Relaxed structures: AuCu on amorphous SiO2

The learned potential PET-MAD made the oxide and the electrode by melting and quenching. DFT then relaxed the atoms toward forces of 0.1 eV/Å.

A periodic stack of oxide and electrode (Au42Cu42O68Si34), relaxed in r2SCAN:
186
Lattice="10.5 0 0 0 10.5 0 0 0 25.2617" pbc="T T T"
Si 7.08 4.968 0.288
Si 4.336 6.098 0.406
O 9.481 2.759 0.463
O 3.496 4.752 0.796
O 5.853 5.824 0.837
Si 4.532 0.402 0.898
Si 0.85 7.25 0.902
O 9.732 7.413 0.937
O 5.874 9.953 0.884
O 1.14 5.663 1.011
O 8.472 10.125 0.951
O 1.435 2.988 1.247
O 3.883 7.415 1.196
O 3.24 9.993 1.22
O 8.262 5.133 1.39
Si 2.083 4.468 1.532
Si 10.444 2.5 1.739
O 4.638 1.557 2.044
Si 8.901 6.491 1.979
Si 3.157 8.594 2.006
O 1.597 8.121 2.071
O 10.306 0.938 2.256
Si 8.81 0.251 2.399
O 7.863 1.532 2.648
O 7.717 7.356 2.649
O 9.979 3.48 2.934
O 2.196 4.508 3.148
O 10.044 6.213 3.078
O 6.146 3.375 3.384
O 3.955 8.924 3.402
Si 4.96 2.199 3.514
O 8.476 9.676 3.588
O 3.974 6.43 3.836
Si 7.266 2.279 3.951
Si 7.833 8.222 4.01
O 3.589 2.595 4.278
Si 4.667 7.843 4.392
O 6.008 1.296 4.458
Si 2.388 3.66 4.523
Si 9.954 3.501 4.555
O 6.265 8.157 4.566
Si 10.188 6.456 4.661
O 8.528 2.727 4.892
O 0.967 2.952 4.946
O 1.262 6.871 4.934
O 8.974 7.529 4.993
Si 2.838 6.397 5.075
O 9.85 4.971 5.243
O 2.8 4.845 5.584
O 3.754 7.635 5.799
Au 6.233 0.236 7.374
Au 3.352 0.363 7.439
Cu 0.278 9.581 7.486
Au 8.873 0.814 7.626
Cu 4.681 8.676 7.707
Cu 8.44 8.858 8.035
Au 6.636 7.031 8.073
Au 10.499 7.042 8.113
Au 8.52 5.003 8.213
Au 0.788 4.355 8.304
Cu 2.706 6.129 8.311
Au 5.025 4.85 8.427
Au 0.963 1.314 8.471
Au 6.901 2.722 8.467
Au 3.157 2.921 8.774
Au 2.303 8.668 8.833
Cu 9.449 2.756 9.29
Cu 4.894 1.026 9.375
Cu 6.409 9.23 9.501
Cu 4.539 7.145 9.637
Cu 10.312 9.065 9.831
Cu 8.47 7.193 9.935
Cu 6.868 5.137 10.317
Cu 1.378 6.696 10.308
Cu 3.241 4.948 10.431
Cu 1.141 3.086 10.64
Cu 5.22 3.124 10.613
Cu 2.616 1.039 10.817
Au 9.698 4.957 10.883
Au 4.287 9.551 10.921
Au 10.403 0.807 11.17
Cu 6.314 0.82 11.33
Au 7.833 2.928 11.278
Au 8.231 9.493 11.306
Au 6.366 7.373 11.542
Cu 1.604 9.235 11.526
Au 3.36 7.066 11.921
Au 10.125 7.408 11.989
Cu 5.143 5.13 12.18
Au 3.151 3.162 12.269
Cu 1.407 5.141 12.315
Cu 4.375 0.999 12.863
Au 10.188 2.983 12.944
Cu 7.594 5.168 12.889
Cu 5.992 2.922 13.047
Au 8.193 1.065 13.329
Cu 1.772 1.081 13.546
Au 3.265 9.272 13.52
Au 6.105 9.633 13.59
Au 10.262 9.674 13.597
Au 8.019 7.64 13.847
Cu 1.459 7.376 13.857
Cu 5.297 7.157 14.047
Au 3.323 5.409 14.185
Au 10.045 5.439 14.196
Cu 1.503 3.51 14.639
Cu 8.024 3.364 14.66
Cu 5.834 4.743 14.668
Au 4.032 2.783 14.895
Cu 6.228 1.377 14.952
Cu 10.251 1.446 15.094
Cu 8.072 9.829 15.331
Cu 4.012 0.254 15.366
Cu 10.158 7.771 15.449
Cu 1.566 9.612 15.412
Cu 7.899 5.755 15.509
Cu 3.242 7.679 15.547
Cu 1.526 5.803 15.988
Au 1.957 1.51 16.489
Au 5.608 8.529 16.459
Au 8.187 1.531 16.747
Cu 5.927 3.173 16.744
Au 10.087 9.988 16.998
Au 0.365 3.641 17.108
Au 8.149 7.859 17.083
Au 3.497 4.199 17.246
Au 5.907 5.773 17.159
Cu 9.934 6.055 17.25
Cu 1.215 7.9 17.34
Au 5.58 0.668 17.367
Au 8.215 4.155 17.454
Au 3.172 9.653 17.545
Au 3.573 6.938 17.938
Cu 1.505 5.557 18.434
O 7.958 10.013 19.505
O 9.873 1.353 19.771
O 2.262 1.665 19.916
O 7.112 7.149 19.94
O 7.453 2.194 20.246
O 4.893 2.378 20.174
Si 8.409 0.888 20.339
Si 7.509 8.671 20.365
Si 0.743 1.709 20.548
O 1.808 5.511 20.459
O 6.291 4.62 20.635
Si 3.535 1.948 20.925
Si 6.21 3.01 20.895
O 0.567 3.222 21.196
Si 6.955 6.014 21.155
O 8.674 8.485 21.54
O 6.47 9.365 21.466
Si 1.787 4.221 21.565
O 3.613 7.119 21.639
O 0.842 0.548 21.65
O 3.085 3.29 21.748
Si 2.112 6.582 21.723
O 8.405 5.563 21.762
O 8.418 0.505 21.953
O 3.864 0.736 21.95
O 1.16 7.833 22.052
O 6.064 6.793 22.28
Si 7.812 9.561 22.448
O 6.041 2.746 22.51
O 1.857 5.329 22.773
Si 4.668 7.404 22.846
Si 0.775 0.368 23.23
O 8.427 2.785 23.313
Si 8.984 5.635 23.28
O 4.475 8.975 23.304
Si 3.764 10.451 23.366
O 9.662 7.049 23.518
Si 0.355 8.083 23.451
O 10.29 9.613 23.559
O 10.086 4.506 23.748
O 2.198 10.326 23.732
O 0.384 1.818 23.829
Si 6.931 2.539 23.847
O 7.492 9.193 23.982
Si 9.782 2.96 24.149
O 4.269 6.454 24.095
O 7.673 5.603 24.203
O 6.966 1.077 24.476
O 4.342 0.864 24.602
O 1.336 7.794 24.715
O 6.564 3.498 25.108
Si 7.198 10.191 25.235

A periodic stack of oxide and electrode (Au42Cu42O68Si34), relaxed in r2SCAN:
186
Lattice="10.5 0 0 0 10.5 0 0 0 27.0009" pbc="T T T"
O 7.131 7.598 0.126
O 5.609 5.427 0.361
Si 3.817 8.546 0.491
Si 5.504 3.874 0.798
O 7.028 3.34 0.911
O 9.693 4.059 0.903
Si 0.579 4.918 0.994
Si 6.155 6.766 1.093
O 7.489 10.093 1.075
O 1.917 4.037 1.265
O 4.889 7.729 1.393
O 3.106 9.647 1.423
Si 8.463 3.319 1.673
O 8.884 1.772 1.833
O 2.807 1.733 2.012
O 4.538 3.791 2.106
O 0.39 5.951 2.223
Si 8.282 0.336 2.265
Si 2.979 3.317 2.251
O 7.021 6.335 2.398
Si 2.872 0.226 2.585
O 9.491 9.865 2.689
O 8.169 4.034 3.107
O 1.496 10.358 3.318
O 7.261 0.586 3.487
Si 7.717 5.509 3.612
O 4.059 0.198 3.685
Si 0.145 6.452 3.736
Si 0.17 9.576 3.747
O 2.641 3.737 3.774
O 0.462 8.015 3.818
O 9.083 6.213 4.145
O 5.204 7.701 4.358
O 0.393 2.122 4.737
O 1.241 5.766 4.718
O 6.565 5.402 4.772
Si 2.473 4.771 5.004
Si 7.067 0.599 5.088
Si 5.3 6.302 5.229
O 10.2 10.097 5.213
Si 4.204 0.564 5.255
O 3.896 5.507 5.308
O 5.644 1.326 5.424
O 6.904 9.53 5.56
Si 9.967 1.118 5.7
O 2.917 1.387 5.747
O 8.366 1.358 5.737
Si 5.559 8.634 5.678
Si 1.573 2.268 5.906
O 4.333 9.633 6.047
O 2.015 3.786 6.225
O 5.671 7.237 6.598
O 0.502 1.522 6.964
Au 8.706 8.464 8.569
Cu 6.303 7.287 8.666
Au 5.874 0.984 8.786
Au 8.812 5.807 8.819
Au 8.663 0.667 8.89
Cu 1.028 5.977 8.868
Cu 0.612 1.681 9.038
Au 7.723 3.222 9.029
Cu 4.464 9.316 9.004
Au 3.712 5.912 9.088
Au 4.851 3.463 9.171
Cu 2.258 3.719 9.235
Cu 0.357 9.736 9.306
Au 3.11 1.124 9.357
Au 2.328 8.153 9.826
Cu 6.7 9.395 10.008
Au 10.31 3.873 10.07
Au 6.511 5.347 10.441
Cu 10.351 7.512 10.403
Cu 5.048 7.591 10.752
Cu 7.79 7.41 11.065
Cu 1.713 2.296 11.211
Au 9.055 9.646 11.321
Au 7.069 1.304 11.393
Au 1.646 5.653 11.41
Cu 9.88 1.598 11.509
Au 4.252 10.069 11.524
Cu 4.462 2.343 11.573
Cu 8.284 3.626 11.652
Cu 4.271 5.139 11.653
Au 1.435 10.237 11.667
Cu 9.481 5.776 12.009
Cu 0.055 3.731 12.771
Cu 6.157 6.506 12.815
Au 3.479 7.395 12.778
Au 6.616 9.264 12.758
Au 0.657 7.825 12.869
Au 6.137 3.806 13.028
Au 2.714 3.705 13.075
Cu 3.292 1.191 13.398
Cu 5.73 1.13 13.57
Cu 0.897 1.605 13.585
Cu 10.059 10.086 13.558
Au 8.58 1.821 13.823
Au 8.449 7.393 13.784
Cu 8.421 4.508 14.007
Cu 4.387 9.443 14.086
Au 0.026 5.731 14.682
Cu 4.459 2.967 14.848
Au 4.606 5.842 14.849
Au 1.936 9.976 14.789
Cu 6.206 7.964 15.005
Cu 8.119 9.812 15.025
Cu 10.466 3.193 15.252
Au 2.23 7.275 15.371
Cu 10.329 8.478 15.507
Cu 4.275 0.657 15.741
Cu 10.097 0.753 15.682
Au 2.333 4.405 15.7
Au 6.694 1.478 15.902
Cu 2.139 1.848 15.867
Au 6.598 4.254 15.913
Cu 8.232 7.62 16.395
Au 4.259 8.664 16.657
Cu 6.655 9.599 16.919
Cu 5.988 6.506 17.035
Cu 4.585 2.692 17.205
Cu 0.206 4.757 17.238
Au 8.928 2.9 17.319
Au 1.461 9.164 17.53
Cu 9.195 9.667 17.472
Cu 10.251 7.265 17.818
Au 0.463 1.244 17.985
Au 8.31 5.508 17.979
Au 2.247 6.086 18.049
Cu 2.249 3.292 18.054
Au 3.174 0.74 18.254
Cu 6.682 3.487 18.463
Au 7.466 0.94 18.628
Au 7.324 7.947 18.822
Au 4.403 4.468 19.053
Au 4.543 7.188 19.098
Au 5.298 9.822 19.254
Cu 5.103 1.931 19.469
O 0.263 7.741 19.974
O 1.196 2.388 20.589
O 0.675 5.126 20.813
O 1.909 10.105 20.961
Si 0.833 8.864 21.093
Si 0.148 6.598 21.199
Si 1.813 1.164 21.528
Si 0.546 3.635 21.45
O 9.494 3.305 21.637
O 9.954 9.542 21.609
O 9.161 6.478 21.832
O 1.127 7.584 22.126
O 3.135 1.897 22.171
O 6.926 3.208 22.26
O 4.026 7.229 22.355
O 8.538 0.961 22.499
Si 8.405 2.551 22.54
O 6.837 7.672 22.525
O 0.715 1.024 22.733
Si 9.874 0.117 22.803
O 3.779 4.601 22.813
O 1.355 3.693 22.866
Si 8.119 6.801 23.032
Si 2.9 3.25 23.1
Si 5.356 7.774 23.178
Si 3.758 6.067 23.526
Si 7.062 3.941 23.749
O 7.477 5.47 23.655
O 5.137 9.276 23.72
O 8.42 3.078 24.11
O 8.904 7.534 24.229
O 5.1 6.607 24.341
O 9.876 9.959 24.253
O 3.271 2.812 24.61
O 2.521 6.109 24.569
O 5.789 3.657 24.659
O 5.208 1.065 24.968
Si 9.857 8.555 25.032
Si 5.442 9.988 25.136
Si 4.74 2.571 25.239
O 0.832 7.965 25.207
O 6.98 9.709 25.544
Si 1.755 6.802 25.826
O 4.502 9.363 26.283
O 9.27 8.875 26.504
O 0.836 5.715 26.609
O 4.686 2.907 26.802
Si 7.708 9.075 26.841
O 2.77 7.477 26.887

A periodic stack of oxide and electrode (Au42Cu42O68Si34), relaxed in r2SCAN:
186
Lattice="10.5 0 0 0 10.5 0 0 0 27.7631" pbc="T T T"
O 4.75 2.337 0.13
O 7.697 9.216 0.835
Si 9.076 8.367 0.923
O 2.682 1.094 1.142
Si 6.216 9.77 1.106
O 10.077 9.451 1.54
Si 5.319 2.198 1.633
O 6.102 0.788 1.756
O 9.286 7.021 1.829
O 5.652 8.63 2.079
O 5.94 3.643 2.157
O 0.492 1.164 2.295
O 3.64 5.241 2.432
O 1.443 6.865 2.365
Si 2.072 1.505 2.618
O 4.017 2.478 2.69
Si 10.03 10.492 2.749
Si 10.418 6.469 2.869
Si 4.559 4.037 3.008
O 10.38 4.859 3.055
O 8.566 0.584 3.223
Si 2.805 6.46 3.164
O 1.66 2.945 3.338
O 3.831 7.659 3.494
Si 5.344 8.221 3.581
O 2.643 0.398 3.69
Si 0.318 3.609 4.001
O 0.114 9.752 4.06
O 9.44 2.788 4.266
O 6.357 7.15 4.308
O 10.072 7.095 4.317
O 5.53 9.57 4.467
Si 8.468 1.525 4.568
O 4.773 4.326 4.557
O 2.27 6.011 4.599
O 6.922 1.938 4.952
Si 2.915 0.41 5.291
O 4.045 1.602 5.423
O 0.863 4.016 5.489
Si 0.013 10.167 5.616
O 9.213 0.665 5.769
Si 1.736 5.303 5.929
Si 6.7 6.988 5.915
Si 9.918 7.23 5.913
O 1.415 0.445 5.975
Si 5.595 1.824 5.957
Si 5.271 9.578 6.082
O 3.63 9.653 6.097
Si 4.745 4.571 6.162
O 8.314 6.881 6.195
O 10.228 8.765 6.391
O 5.827 5.736 6.467
O 3.19 4.894 6.644
O 0.603 6.3 6.606
O 5.886 0.427 6.747
O 6.028 8.283 6.671
O 5.404 3.211 6.786
Au 8.811 1.543 8.384
Cu 2.935 0.115 8.917
Au 7.882 4.14 8.88
Au 0.928 1.614 9.159
Au 7.689 6.881 9.302
Au 0.679 9.347 9.307
Au 7.822 9.6 9.332
Au 3.315 5.758 9.411
Au 3.537 2.518 9.535
Cu 1.336 4.134 9.667
Au 5.326 0.106 9.924
Cu 7.141 1.954 10.117
Cu 5.536 4.173 10.065
Cu 9.791 5.561 10.1
Cu 1.261 6.984 10.338
Au 3.331 8.576 10.298
Cu 9.504 0.382 10.806
Au 9.715 3.108 10.904
Au 5.412 6.685 10.917
Au 9.514 7.993 11.158
Cu 7.497 5.204 11.309
Cu 3.417 4.239 11.427
Cu 3.32 0.47 11.571
Cu 5.217 2.195 11.586
Cu 1.638 2.333 11.618
Cu 0.982 9.776 11.925
Cu 7.205 0.297 11.992
Au 1.112 5.032 12.135
Cu 5.28 9.059 12.051
Cu 3.091 6.774 12.163
Au 7.472 2.919 12.495
Cu 7.364 7.479 12.502
Cu 5.333 4.593 12.713
Cu 9.344 5.835 12.756
Cu 10.109 1.435 12.922
Cu 0.88 7.516 13.03
Cu 9.26 9.669 13.096
Cu 3.574 2.668 13.225
Cu 2.965 9.062 13.212
Cu 1.981 0.806 13.576
Au 5.038 7.15 13.813
Au 4.663 0.409 13.935
Cu 1.329 3.206 13.934
Cu 3.097 5.05 13.965
Au 7.267 5.341 14.166
Au 6.898 9.329 14.211
Cu 8.047 1.185 14.317
Au 9.403 3.588 14.351
Au 5.805 2.792 14.709
Au 9.299 7.568 14.706
Cu 0.797 9.34 14.701
Cu 0.668 5.61 14.763
Au 2.639 7.442 15.182
Au 0.349 1.289 15.553
Cu 8.969 9.917 15.682
Cu 2.74 0.052 15.815
Au 3.009 2.846 15.834
Au 4.874 5.147 15.912
Cu 4.757 9.01 15.913
Au 6.765 7.214 16.134
Cu 6.468 0.536 16.158
Cu 0.497 3.765 16.439
Au 8.961 5.422 16.503
Au 7.959 2.654 16.567
Cu 2.398 5.322 16.57
Cu 0.586 7.28 16.745
Cu 5.245 2.862 17.188
Cu 0.323 9.783 17.276
Cu 8.879 8.17 17.47
Au 2.65 8.836 17.806
Au 4.589 0.328 17.898
Au 8.513 0.235 18.099
Au 6.492 8.961 18.244
Au 4.675 6.905 18.269
Au 2.005 1.002 18.366
Au 10.165 2.336 18.472
Au 2.037 3.742 18.659
Cu 7.269 6.495 18.673
Au 2.053 6.425 18.878
Au 8.235 4.147 19.022
Au 9.872 6.341 18.992
Au 6.605 1.928 19.13
Au 5.495 4.519 19.208
Cu 4.049 2.399 19.325
O 9.058 9.496 20.471
O 1.459 8.853 21.078
O 7.039 7.957 21.33
Si 10.492 9.49 21.343
O 0.28 0.578 21.458
O 4.273 8.576 21.53
O 2.637 6.609 21.734
Si 8.19 9.018 21.802
Si 2.701 8.221 21.911
O 5.2 6.116 21.986
Si 5.585 7.703 22.044
O 0.89 2.945 22.354
O 3.188 4.256 22.581
Si 3.735 5.767 22.602
O 9.659 8.711 22.565
Si 0.406 1.466 22.774
O 7.397 9.993 22.859
Si 1.748 3.958 23.278
O 2.472 8.525 23.497
O 0.908 5.312 23.629
O 5.823 8.099 23.603
O 9.585 1.394 23.775
O 1.338 0.703 23.913
O 3.756 6.345 24.13
Si 6.686 9.339 24.188
O 2.046 3.241 24.687
Si 2.97 7.627 24.768
O 9.797 6.982 24.918
Si 0.055 0.731 24.958
O 5.657 10.305 24.986
Si 0.556 5.97 25.089
O 7.816 8.751 25.184
O 10.191 9.758 25.486
O 1.752 6.952 25.598
Si 9.323 8.374 25.633
O 3.799 8.575 25.773
O 0.243 1.88 26.102
Si 1.187 3.226 26.056
O 0.407 4.672 26.107
Si 4.549 9.963 26.141
O 3.461 0.658 26.372
O 2.294 3.012 27.208
O 9.417 7.958 27.184
O 5.355 9.763 27.52
Si 3.26 1.76 27.556
